Relaxed point defects in Cu2TaAgS2Te2 (P222)

Each is one defect in a periodic cell, named by the atoms that it adds and removes. Nearby atoms may have rearranged, and its site needn't be the most stable one. Unless it was free, the lattice is the bulk crystal's, which may come from another functional.

One interstitial H atom (Ag8Cu16HS16Ta8Te16, charge +1), loosely relaxed in r2SCAN:
65
Lattice="0 0 -12.3617 -11.5167 0 -6.1809 0 11.527 -6.1809" pbc="T T T"
Ag -11.485 8.878 -21.634
Te -9.94 7.19 -20.059
S -7.12 10.108 -19.78
Ta -11.498 2.745 -18.599
Cu -11.511 5.739 -18.568
Ta -11.506 8.708 -18.546
Ta -5.744 8.734 -18.532
Cu -8.628 8.865 -18.53
Cu -2.87 8.863 -18.533
Cu -5.753 11.513 -18.542
S -10.155 10.109 -17.297
S -4.374 10.117 -17.289
Te -9.951 4.291 -17.05
Te -7.294 7.194 -17.017
Te -1.533 7.194 -17.017
Ag -5.767 2.597 -15.448
Ag -5.742 8.887 -15.446
H -10.209 1.653 -14.752
Te -7.284 4.312 -13.866
Te -1.52 4.3 -13.93
Te -9.937 7.196 -13.875
Te -4.198 7.193 -13.872
S -4.386 1.38 -13.625
S -7.115 10.104 -13.601
S -1.372 10.085 -13.61
S -9.982 1.27 -13.471
Cu -2.866 2.652 -12.425
Ta -5.724 2.764 -12.358
Ta -11.503 8.73 -12.361
Ta -5.744 8.73 -12.353
Cu -11.504 11.499 -12.393
Cu -5.748 11.502 -12.354
Cu -0.055 11.487 -12.363
Cu -8.583 2.695 -12.313
Ta -11.494 2.764 -12.302
Cu -11.46 5.772 -12.328
Cu -5.736 5.754 -12.342
Cu -2.872 8.85 -12.343
Cu -8.622 8.868 -12.343
S -1.391 1.376 -11.185
S -7.091 1.401 -11.088
S -10.138 10.119 -11.114
S -4.372 10.108 -11.103
Te -4.156 4.3 -10.853
Te -1.533 7.169 -10.851
Te -9.953 4.296 -10.814
Te -7.291 7.195 -10.831
Ag -0.314 2.879 -9.464
Ag -11.476 2.58 -9.262
Ag -5.7 2.625 -9.26
Ag -5.741 8.888 -9.263
Ag 0.001 8.859 -9.274
Te -7.284 4.292 -7.699
Te -4.195 7.195 -7.69
Te -1.549 4.316 -7.576
S -10.113 1.355 -7.45
S -4.367 1.379 -7.407
S -1.362 10.091 -7.436
Cu -8.618 2.613 -6.194
Ta -5.749 2.754 -6.168
Cu -5.749 5.748 -6.179
Cu -2.877 2.608 -6.123
S -7.121 1.371 -4.926
S -1.339 1.376 -4.912
Te -4.209 4.299 -4.639

One interstitial H atom (Ag8Cu16HS16Ta8Te16, charge -1), loosely relaxed in r2SCAN:
65
Lattice="0 0 -12.3617 -11.5167 0 -6.1809 0 11.527 -6.1809" pbc="T T T"
Ag -11.506 8.917 -21.636
Te -9.961 7.201 -20.077
S -7.137 10.067 -19.832
Ta -5.756 8.725 -18.558
Ta -11.499 8.756 -18.555
Cu -8.632 8.846 -18.55
Cu -5.861 11.491 -18.575
Ta -11.489 2.798 -18.547
Cu -11.503 5.769 -18.549
Cu -2.878 8.878 -18.531
S -10.123 10.134 -17.321
S -4.413 10.121 -17.314
Te -9.931 4.329 -17.034
Te -7.293 7.186 -17.031
Te -1.533 7.22 -17.021
Ag -11.501 8.928 -15.456
Ag -5.754 8.907 -15.458
Ag -5.72 2.648 -15.311
Te -1.521 4.331 -13.897
Te -7.288 4.36 -13.859
Te -9.966 7.235 -13.876
Te -4.207 7.231 -13.892
S -10.171 1.421 -13.665
S -7.115 10.146 -13.585
S -1.366 10.131 -13.61
S -4.371 1.402 -13.524
Cu -8.597 2.64 -12.469
Cu -11.505 0.013 -12.382
Cu 0 0.021 -12.361
Ta -11.489 2.795 -12.37
Cu -5.732 5.74 -12.369
Cu -11.507 5.779 -12.359
Ta -5.746 8.748 -12.36
Ta -11.513 8.77 -12.364
Cu -2.868 8.873 -12.362
Cu -2.862 2.746 -12.325
Cu -8.627 8.887 -12.347
Cu -5.759 11.513 -12.276
Ta -5.713 2.677 -12.118
S -7.35 1.281 -11.207
S -1.353 1.436 -11.116
S -10.138 10.145 -11.116
S -4.369 10.094 -11.08
Te -9.915 4.328 -10.884
Te -4.116 4.521 -10.853
Te -7.298 7.199 -10.865
H -4.849 1.735 -10.795
Te -1.519 7.222 -10.847
Ag -11.435 2.679 -9.265
Ag -0.013 2.674 -9.283
Ag -5.752 8.841 -9.277
Ag -5.397 2.58 -9.128
Te -7.204 4.23 -7.735
Te -1.557 4.331 -7.673
Te -4.186 7.186 -7.69
S -10.113 1.411 -7.418
S -1.375 10.142 -7.422
S -4.28 1.351 -7.261
Cu -8.587 2.65 -6.167
Cu -5.739 5.731 -6.179
Cu -2.822 2.686 -6.07
Ta -5.702 2.757 -6.105
S -7.101 1.41 -4.861
S -1.298 1.413 -4.891
Te -4.199 4.327 -4.59

One interstitial H atom (Ag8Cu16HS16Ta8Te16, atomic moments summing to 0.7 μB), loosely relaxed in r2SCAN:
65
Lattice="0 0 -12.3617 -11.5167 0 -6.1809 0 11.527 -6.1809" pbc="T T T"
Ag -11.499 8.91 -21.634
Te -9.955 7.204 -20.069
S -7.127 10.068 -19.816
Ta -11.484 2.796 -18.551
Cu -5.841 11.491 -18.557
Cu -11.496 5.769 -18.544
Ta -5.747 8.722 -18.545
Ta -11.499 8.75 -18.549
Cu -8.63 8.853 -18.539
Cu -2.871 8.878 -18.521
S -10.128 10.132 -17.311
S -4.406 10.119 -17.296
Te -9.924 4.331 -17.034
Te -7.29 7.181 -17.028
Te -1.528 7.213 -17.015
Ag -11.494 8.922 -15.452
Ag -5.762 8.898 -15.448
Ag -5.7 2.626 -15.346
Te -1.508 4.334 -13.904
Te -9.955 7.224 -13.875
Te -4.196 7.219 -13.878
Te -7.261 4.318 -13.849
S -10.167 1.409 -13.658
S -7.109 10.134 -13.58
S -1.364 10.12 -13.609
S -4.371 1.391 -13.531
Cu -11.509 0.004 -12.38
Cu 0 0.016 -12.365
Cu -8.626 2.643 -12.447
Cu -2.85 2.731 -12.354
Ta -11.498 2.784 -12.37
Cu -11.509 5.772 -12.364
Cu -5.76 5.775 -12.377
Ta -11.506 8.76 -12.358
Ta -5.743 8.746 -12.344
Cu -8.626 8.883 -12.344
Cu -2.864 8.874 -12.347
Cu -5.76 11.515 -12.289
Ta -5.727 2.693 -12.192
S -7.308 1.313 -11.194
S -1.352 1.438 -11.122
S -10.138 10.143 -11.114
S -4.368 10.104 -11.079
Te -9.929 4.322 -10.872
Te -4.139 4.495 -10.878
Te -7.308 7.202 -10.841
Te -1.515 7.218 -10.837
H -4.841 1.871 -10.725
Ag -11.453 2.647 -9.272
Ag 0 2.668 -9.286
Ag -5.736 8.849 -9.267
Ag -5.502 2.625 -9.173
Te -7.216 4.263 -7.717
Te -1.551 4.325 -7.687
Te -4.174 7.191 -7.684
S -10.113 1.407 -7.42
S -1.368 10.13 -7.42
S -4.321 1.365 -7.312
Cu -8.594 2.646 -6.168
Cu -5.717 5.74 -6.171
Cu -2.837 2.671 -6.109
Ta -5.711 2.761 -6.109
S -7.102 1.408 -4.867
S -1.319 1.403 -4.909
Te -4.179 4.32 -4.6
